Relaxed structures: amorphous Ge50P11Si8S31

A learned potential made each cell by melting and quenching, and DFT then relaxed it at 0 K.

A cell of the glass, with its volume free (Ge48P10S30Si8), relaxed in r2SCAN+rVV10:
96
Lattice="12.9413 0 0 0 12.9413 0 0 0 12.9413" pbc="T T T"
Ge 0.468 11.451 0.114
P 8.337 5.962 0.182
S 4.813 2.35 0.274
Ge 9.601 9.863 0.399
Ge 8.628 2.268 0.508
Ge 12.291 2.287 0.792
Ge 7.112 10.485 0.793
Ge 1.222 0.762 0.909
Ge 1.656 8.054 1.233
S 4.107 11.766 1.208
Ge 0.147 6.1 1.45
Si 5.184 7.843 1.91
S 7.499 12.513 1.87
S 5.476 5.761 2.012
P 11.077 9.352 2.147
Ge 0.463 10.035 2.117
P 11.11 7.19 2.526
Ge 8.803 6.263 2.577
S 3.33 8.467 2.718
S 6.749 8.987 2.769
S 2.681 4.001 2.861
Si 3.851 12.678 3.077
P 1.768 0.55 3.222
Ge 11.939 3.022 3.156
S 9.814 4.165 3.272
Ge 0.659 4.848 3.506
S 4.958 1.507 3.563
S 11.552 12.385 3.668
Ge 10.126 10.683 3.975
Ge 7.971 12.084 3.972
Si 3.031 2.309 4.058
S 8.539 1.346 4.389
Ge 0.754 11.538 4.437
S 3.969 11.351 4.73
Ge 11.37 7.002 4.941
Ge 11.351 1.628 5.215
Ge 5.382 7.276 5.314
Ge 9.836 5.145 5.416
S 6.351 3.831 5.5
Ge 6.034 11.632 5.585
Ge 0.591 6.047 5.682
Ge 2.727 7.571 5.687
Ge 10.49 9.146 5.804
Si 7.489 2.149 6.102
S 3.013 2.928 6.097
Ge 7.451 5.805 6.076
S 0.292 0.583 6.336
Ge 6.202 9.36 6.524
S 12.371 10.046 6.71
Ge 0.33 3.844 6.943
S 9.94 12.535 6.888
Ge 10.819 3.463 6.997
P 6.142 0.58 7.107
Ge 8.515 9.253 7.204
S 4.221 6.391 7.294
S 2.407 9.228 7.343
Si 11.958 12.081 7.265
Ge 3.963 1.595 7.764
P 8.701 2.984 7.771
S 7.407 5.862 8.442
Si 3.835 8.177 8.471
S 10.796 7.249 8.596
Ge 9.051 11.194 8.583
S 5.511 9.456 8.726
Ge 2.432 12.778 8.703
Si 8.669 7.508 8.759
P 0.916 4.836 9.011
Ge 7.323 12.828 9.223
S 4.32 3.286 9.271
S 12.34 12.261 9.332
P 8.793 1.779 9.546
Ge 0.389 9.348 9.758
Ge 11.275 1.76 9.917
Si 2.298 3.416 10.073
Ge 10.967 10.553 10.069
S 1.45 1.456 10.166
S 3.098 7.22 10.228
Ge 11.93 4.299 10.307
S 8.002 8.419 10.561
Ge 11.313 6.643 10.739
Ge 3.877 12.261 10.754
Ge 7.541 3.396 10.863
P 2.079 10.641 11.372
Ge 6.336 12.018 11.376
S 12.905 8.029 11.636
S 2.369 4.203 12.097
Ge 9.528 7.717 12.068
Ge 2.924 8.53 12.078
Ge 6.54 1.459 12.173
P 9.329 4.227 12.216
Ge 10.585 1.143 12.33
Ge 10.995 11.61 12.306
Ge 0.109 4.317 12.541
Ge 5.833 5.756 12.62
S 5.227 8.257 12.703
Ge 3.42 0.639 12.795

A cell of the glass, with its volume free (Ge51P12S31Si8), relaxed in r2SCAN+rVV10:
102
Lattice="13.3861 0 0 0 13.3861 0 0 0 13.3861" pbc="T T T"
S 10.76 0.998 0.031
Ge 0.604 7.725 0.231
S 7.2 10.813 0.277
S 2.715 4.487 0.426
P 2.048 11.161 0.578
Ge 4.481 8.213 0.68
Ge 12.197 4.242 0.781
Ge 10.693 6.213 0.893
Si 7.511 8.916 1.209
Si 10.872 9.582 1.226
Ge 0.868 5.446 1.255
S 8.915 3.716 1.354
Ge 2.271 9.05 1.483
P 11.722 11.636 1.504
Si 10.01 1.918 1.796
S 12.162 7.964 1.851
Ge 1.62 13.075 2.07
S 5.86 8.466 2.461
S 9.201 9.224 2.497
P 11.946 2.735 2.653
Ge 9.738 5.372 2.976
S 9.032 0.632 3.121
S 3.729 12.65 3.051
Ge 0.745 1.916 3.406
Ge 13.239 11.768 3.367
S 3.825 2.53 3.458
Ge 6.893 3.942 3.47
Ge 1.341 5.832 3.744
Ge 1.282 9.737 3.659
S 3.603 5.929 3.797
S 7.886 6.012 3.93
Ge 10.752 3.71 4.488
S 7.026 11.379 4.515
Ge 8.639 2.395 4.565
Ge 3.017 11.156 4.757
Ge 4.404 0.779 4.861
Si 3.933 4.107 4.865
Ge 0.071 0.25 5.098
Ge 0.776 3.813 5.054
Ge 0.753 7.849 5.156
Ge 5.256 10.516 5.57
S 5.824 4.318 5.815
S 5.43 8.285 5.882
S 10.241 11.85 5.87
S 12.051 7.797 5.972
S 8.61 8.768 6
Ge 2.313 13.192 6.02
Si 8.371 10.852 6.124
S 2.561 3.809 6.438
Ge 12.196 3.771 6.514
P 2.046 8.899 6.843
Ge 12.17 1.312 6.916
Ge 8.308 1.774 6.94
Ge 10.058 0.051 7.503
Ge 5.855 2.536 7.451
Si 4.114 8.323 7.509
P 5.335 11.657 7.621
S 9.21 3.575 7.986
P 7.522 11.734 8.026
Ge 9.168 8.088 8.119
Ge 11.878 7.794 8.336
Ge 2.435 0.261 8.459
S 12.519 11.085 8.466
P 1.014 8.215 8.576
S 0.343 1.489 8.702
Ge 12.455 5.304 8.654
P 4.294 6.424 8.704
Ge 7.206 4.215 8.896
P 4.31 10.168 8.862
Ge 4.022 2.168 9.27
S 1.262 4.861 9.366
Ge 8.144 10.006 9.482
Ge 7.809 6.526 9.586
Ge 11.068 12.449 9.587
Si 2.265 6.696 9.685
S 5.633 0.581 9.915
Ge 0.566 10.085 9.89
P 5.643 7.107 10.323
Ge 2.21 11.899 10.298
S 8.978 1.213 10.429
Ge 5.923 9.413 10.367
S 11.378 4.556 10.534
Ge 12.422 1.008 10.627
Si 7.001 1.646 11.138
S 6.774 3.728 11.174
Ge 9.589 11.188 11.193
S 2.56 7.383 11.669
P 0.594 13.038 11.73
Ge 12.775 3.339 11.832
Ge 1.972 3.232 11.912
Ge 9.484 6.941 11.922
Ge 12.841 9.199 11.921
P 10.519 9.258 12.336
Ge 3.632 11.827 12.339
Ge 9.049 13.381 12.324
Ge 4.485 6.096 12.543
Ge 5.326 10.089 12.631
S 3.923 0.572 12.925
S 7.095 0.744 13.099
Ge 13.268 11.279 13.143
S 7.53 7.338 13.174
Ge 1.73 1.077 13.316

A cell of the glass, with its volume free (Ge49P10S31Si8), relaxed in r2SCAN+rVV10:
98
Lattice="13.0872 0 0 0 13.0872 0 0 0 13.0872" pbc="T T T"
Ge 0.441 3.593 0.006
S 10.362 1.692 0.108
Ge 12.618 10.704 0.108
Ge 3.576 1.812 0.282
Ge 5.83 2.736 0.281
Ge 12.247 6.865 0.395
S 7.167 0.936 0.451
Ge 5.229 10.514 0.632
P 0.598 12.838 0.596
S 8.898 8.618 0.71
Ge 8.607 5.214 0.791
Ge 12.352 1.789 1.173
S 3.175 6.089 1.189
S 2.233 9.601 1.392
Si 9.876 10.35 1.386
Ge 0.967 5.491 1.513
S 5.601 8.462 1.546
Ge 10.09 7.022 1.903
Si 3.563 8.028 2.001
Ge 7.112 3.746 2.118
S 11.828 9.918 2.322
P 2.632 2.093 2.518
Ge 4.196 11.746 2.615
Ge 1.913 12.874 2.583
S 8.526 11.324 2.672
S 10.683 4.042 2.937
S 5.727 5.092 3.327
Ge 7.83 1.718 3.508
Ge 1.06 3.894 3.451
P 5.765 0.192 3.634
Ge 12.149 2.198 3.742
Ge 9.658 12.846 4.015
S 3.181 8.044 4.097
Ge 4.186 1.805 4.279
P 0.327 12.837 4.312
Ge 11.703 11.116 4.538
S 8.674 5.995 4.562
S 12.359 6.531 4.6
Ge 3.759 10.205 4.604
Si 10.649 5.189 4.706
Si 5.585 3.668 4.864
S 5.981 9.979 5.109
Ge 2.391 5.212 5.439
Si 6.406 12.037 5.473
S 7.307 2.69 5.583
S 8.424 12.365 5.977
Ge 3.235 0.825 6.309
P 1.183 12.8 6.31
S 10.802 3.96 6.427
P 4.584 4.916 6.427
S 1.165 3.534 6.482
Ge 5.457 7.181 6.516
Ge 7.911 6.645 6.575
S 9.207 8.528 6.615
Ge 12.842 9.797 6.624
Ge 2.131 10.657 6.552
Ge 12.613 7.324 6.73
Ge 5.02 12.616 7.343
Ge 1.862 6.804 7.395
Ge 2.629 2.584 7.852
Ge 11.197 5.656 7.897
P 4.702 3.67 8.24
Si 8.809 9.252 8.543
Ge 6.047 1.399 8.641
Ge 3.578 10.929 8.617
Ge 8.89 5.687 8.697
S 6.876 10.001 8.826
P 5.254 7.067 8.925
Ge 3.199 8.368 8.946
S 10.165 10.835 8.93
P 8.402 1.627 8.955
Si 12.199 10.134 8.985
S 1.535 5.268 9.171
S 12.407 2.273 9.458
Ge 12.5 4.541 9.608
Ge 1.482 1.792 9.829
P 4.741 5.132 9.917
S 8.85 7.623 10.049
Ge 1.965 12.464 9.981
S 12.225 8.266 10.059
Ge 8.481 3.649 10.213
S 12.88 11.76 10.242
S 8.635 0.143 10.427
Ge 6.545 8.4 10.609
S 5.191 0.73 10.687
Ge 2.738 5.546 11.24
Ge 6.402 4.186 11.396
Ge 2.785 8.135 11.401
Ge 2.355 3.104 11.746
Si 6.908 13.041 11.702
Ge 11.933 4.968 11.927
Ge 0.346 8.492 12.015
Ge 9.878 3.726 12.315
S 6.987 10.985 12.305
Ge 2.619 12.728 12.419
S 6.899 6.05 12.536
Ge 3.168 10.319 12.465
S 10.524 11.381 12.726

A cell of the glass, with its volume free (Ge51P12S31Si8), relaxed in r2SCAN+rVV10:
102
Lattice="13.2734 0 0 0 13.2734 0 0 0 13.2734" pbc="T T T"
S 12.166 1.444 0.011
Ge 10.102 6.758 0.099
S 3.037 10.097 0.173
P 11.085 8.898 0.357
P 13.269 9.074 0.448
Ge 5.732 3.969 0.567
Ge 3.719 8.073 0.604
S 2.347 1.456 0.735
P 7.938 4.783 0.776
Ge 11.693 5.051 0.849
Si 13.099 11.249 1.019
S 5.81 1.792 1.265
Ge 0.675 5.781 1.28
Ge 7.871 7.177 1.291
P 10.972 11.873 1.404
Ge 4.235 11.724 1.475
Si 7.895 1.626 1.583
S 6.358 10.652 1.658
P 9.919 9.991 1.865
Ge 4.295 4.938 2.415
P 8.532 3.64 2.523
Ge 0.425 7.891 2.48
Ge 12.016 1.48 2.592
Ge 1.217 1.984 2.657
Ge 1.939 4.274 2.716
S 8.453 0.024 2.786
Ge 10.952 3.792 2.818
S 0.812 11.847 2.762
Ge 4.118 7.316 2.943
S 11.575 7.367 3.198
Si 5.814 10.386 3.641
Ge 11.899 12.339 3.589
S 3.758 10.845 3.746
Ge 8.092 6.957 3.815
Ge 11.065 9.578 4.031
S 5.212 3.982 4.223
S 2.5 1.064 4.317
Ge 6.003 8.125 4.303
Ge 7.379 4.608 4.385
Ge 2.081 7.769 4.353
Ge 11.909 5.461 4.51
Ge 7.09 0.734 4.585
Ge 1.121 5.424 4.72
S 6.828 11.528 5.237
Ge 9.385 8.282 5.505
S 9.036 1.387 5.848
Si 1.527 1.258 6.195
S 12.66 1.518 6.18
Ge 4.692 12.041 6.281
Ge 8.058 3.315 6.382
Ge 10.656 6.386 6.392
Ge 5.745 8.058 6.764
Ge 1.924 8.674 6.794
S 11.502 11.347 6.788
Ge 1.454 4.618 7.039
Ge 5.22 5.633 7.171
P 4.121 9.707 7.205
S 6.094 2.701 7.348
S 1.518 12.663 7.291
S 2.62 2.688 7.356
Si 12.673 13 7.441
P 2.942 6.408 7.629
S 12.166 7.587 7.621
Ge 8.016 8.687 7.605
Ge 9.431 4.807 7.767
P 6.094 12.474 8.37
Ge 10.863 2.988 8.686
Ge 7.989 11.027 8.687
Ge 13.044 4.27 8.784
Ge 10.521 11.494 8.836
Si 6.533 1.384 8.967
Ge 8.48 6.632 9.16
S 11.866 13.225 9.409
Ge 6.183 5.768 9.537
Ge 12.466 6.513 9.594
Ge 3.995 9.849 9.612
S 8.471 1.376 9.749
P 2.93 6.433 9.805
S 1.661 9.53 10.034
S 11.366 9.683 10.051
Ge 4.499 12.277 10.214
S 4.981 1.921 10.373
Ge 4.922 7.662 10.421
P 1.257 7.572 10.609
S 1.344 1.312 10.705
Ge 0.906 3.52 10.816
P 10.366 3.881 10.886
Ge 10.274 6.276 10.904
Ge 7.692 11.046 11.106
Ge 5.573 3.973 11.261
Ge 3.009 4.649 11.41
Ge 8.215 2.974 11.546
S 8.257 8.925 11.729
Si 10.171 9.897 11.78
S 9.6 11.917 11.973
S 5.957 12.036 11.984
Ge 12.176 3.544 12.323
S 0.619 11.955 12.418
S 5.455 7.39 12.591
Si 0.863 0.751 12.679
Ge 2.073 6.553 12.745
S 9.028 1.487 13.104

A cell of the glass, with its volume free (Ge49P10S31Si8), relaxed in r2SCAN+rVV10:
98
Lattice="13.1649 0 0 0 13.1649 0 0 0 13.1649" pbc="T T T"
P 4.784 1.544 0.01
Ge 1.332 0.56 0.147
Ge 8.433 1.784 0.139
Ge 2.639 2.637 0.094
Ge 8.332 5.762 0.236
Ge 5.779 5.653 0.315
Ge 7.439 11.236 0.378
P 11.637 3.894 0.456
Ge 9.108 8.091 0.454
S 3.14 7.919 0.686
Ge 2.718 11.632 0.672
Ge 12.465 0.575 1.529
S 2.409 4.177 1.741
Ge 11.996 11.332 1.717
Ge 9.834 4.668 1.822
P 13.017 6.844 1.778
Ge 0.234 4.515 1.881
Ge 8.916 11.676 2.137
P 1.096 10.566 2.169
Ge 8.225 0.843 2.357
S 5.62 4.953 2.584
Ge 1.874 8.171 2.601
S 6.212 8.539 2.699
P 9.852 8.598 2.706
Ge 10.981 6.533 3.01
Ge 5.938 1.441 3.276
S 5.693 12.239 3.448
Si 5.882 6.675 3.726
Ge 12.153 1.34 3.878
Si 7.949 8.472 3.948
Ge 11.203 10.5 3.899
P 9.805 1.575 3.957
S 12.737 3.646 3.971
Ge 8.821 3.717 3.952
S 2.444 0.207 4.13
Si 1.627 11.374 4.195
Ge 9.029 11.392 4.564
S 7.75 6.564 4.792
Ge 10.861 4.786 4.938
Si 4.185 12.326 4.875
S 2.766 3.794 5.04
S 4.27 7.084 5.092
S 3.291 10.398 5.148
P 12.909 11.288 5.417
S 7.94 9.77 5.611
Ge 6.803 1.33 5.734
Ge 9.048 0.287 5.816
S 6.001 4.241 5.869
Si 4.137 5.146 5.946
S 0.624 6.414 5.86
Ge 12.931 0.44 6.221
Si 1.536 4.612 6.561
S 4.98 0.081 6.707
S 11.217 8.463 6.779
Ge 0.064 9.582 7.115
S 0.239 3.279 7.513
Ge 11.24 4.293 7.458
Ge 10.774 0.454 7.551
Ge 12.194 6.596 7.567
S 7.619 2.322 7.708
S 3.155 5.285 7.862
Ge 2.129 7.887 7.904
Ge 6.809 4.486 8
S 8.758 5.808 7.969
Ge 6.675 11.793 8.028
S 5.608 9.768 8.369
S 2.73 11.428 8.613
Ge 10.179 11.417 8.624
Ge 9.988 2.427 8.921
S 12.413 10.598 9.054
S 0.431 7.024 9.262
Ge 2.579 2.365 9.74
Si 4.08 10.206 9.765
Ge 5.333 5.062 10.019
Si 8.777 6.479 10.015
S 10.118 8.149 10.036
Ge 1.001 11.75 10.024
S 3.297 8.237 10.307
Ge 6.044 12.771 10.365
S 6.808 6.832 10.617
P 6.496 2.99 10.658
Ge 0.738 0.878 10.884
P 11.548 1.33 10.889
P 4.807 1.581 10.938
Ge 10.385 12.376 10.966
Ge 12.041 4.73 11.379
S 9.507 4.995 11.444
S 2.305 3.939 11.451
S 4.782 11.206 11.506
Ge 8.069 12.938 11.883
Ge 1.76 8.334 12.135
Ge 10.994 8.481 12.144
Ge 1.123 10.672 12.154
Ge 11.78 10.808 12.435
Ge 12.842 6.898 12.486
S 7.497 9.254 12.572
Ge 6.429 3.278 12.965
Ge 10.923 1.709 13.137

A cell of the glass, with its volume free (Ge51P12S31Si8), relaxed in r2SCAN+rVV10:
102
Lattice="13.1859 0 0 0 13.1859 0 0 0 13.1859" pbc="T T T"
S 3.033 0.3 0.122
Si 4.601 1.655 0.476
Ge 5.689 5.342 0.521
Si 2.294 6.521 0.509
S 12.66 9.502 0.538
Ge 11.58 4.161 0.844
S 2.821 10.156 0.821
Ge 10.151 11.928 0.903
P 4.108 3.692 1.063
S 7.574 8.786 1.079
Ge 1.03 0.63 1.175
Ge 9.959 2.264 1.167
P 4.324 7.187 1.248
Ge 0.552 3.087 1.368
Ge 7.862 11.041 1.625
S 6.237 1.149 1.801
S 0.657 6.9 1.841
S 10.937 0.512 2.337
Ge 7.005 5.289 2.566
Ge 1.349 10.092 2.648
Ge 10.76 7.252 2.766
Ge 8.665 3.538 2.863
S 0.888 12.491 2.927
Ge 8.163 7.481 2.999
P 10.725 4.743 3.138
S 10.593 10.421 3.415
Ge 3.752 2.524 3.481
Ge 1.553 3.742 3.537
Ge 3.848 6.637 3.537
S 4.729 11.88 3.503
Ge 1.425 6.217 3.895
Ge 6.833 11.238 3.891
Ge 5.169 4.65 4.064
Ge 3.137 10.615 4.531
Ge 10.94 12.6 4.451
P 6.813 8.904 4.568
Ge 8.216 2.132 4.91
S 0.133 2.546 4.913
Ge 4.471 8.526 4.962
Ge 8.465 12.846 4.981
S 11.117 7.511 5.145
Ge 11.558 3.866 5.201
Si 11.246 9.669 5.273
S 3.059 1.071 5.523
Ge 1.458 12.389 5.674
S 0.078 9.886 5.777
Ge 0.251 7.414 6.032
P 8.312 5.961 6.065
S 10.065 2.476 6.168
P 6.33 4.863 6.195
P 6.39 2.69 6.324
S 3.024 4.291 6.525
Ge 7.923 8.305 6.594
P 11.897 5.334 7.058
Ge 9.696 9.961 7.091
S 4.795 11.286 7.07
Si 2.631 2.27 7.209
Ge 8.873 12.302 7.347
Ge 4.435 7.784 7.369
Ge 4.595 5.33 7.807
S 11.016 12.984 7.917
Ge 9.695 5.294 7.977
S 2.454 8.659 8.025
P 0.508 2.227 8.133
S 1.575 11.996 8.212
Si 3.191 10.634 8.339
Ge 6.872 2.321 8.631
Ge 6.481 8.548 8.585
S 3.915 1.428 8.681
Si 13.132 4.357 8.653
Ge 11.049 9.133 8.982
Ge 6.007 10.954 8.976
Ge 7.327 13.036 9.185
Ge 9.082 3.197 9.311
S 1.619 5.501 9.344
P 9.737 7.108 9.499
Ge 10.754 1.215 9.686
Ge 5.088 3.871 9.782
Ge 2.629 0.006 10.158
P 1.153 2 10.192
S 11.794 4.427 10.347
S 4.173 10.631 10.267
Ge 7.592 7.366 10.474
Ge 2.583 3.865 10.666
Ge 9.2 12.858 10.75
S 0.908 10.447 10.91
Ge 10.087 10.486 10.937
Ge 11.597 6.832 11.105
Ge 6.654 5.176 11.327
Ge 12.316 2.235 11.498
S 8.524 3.873 11.475
S 5.661 1.373 11.785
S 1.868 7.512 11.872
Ge 12.227 10.978 12.107
Ge 8.846 8.61 12.289
Si 1.381 9.412 12.699
S 12.756 13.151 12.658
P 9.055 0.547 12.91
S 10.05 6.834 12.951
S 6.415 11.443 13.05
Si 6.891 0.294 13.146
Ge 2.185 4.224 13.085
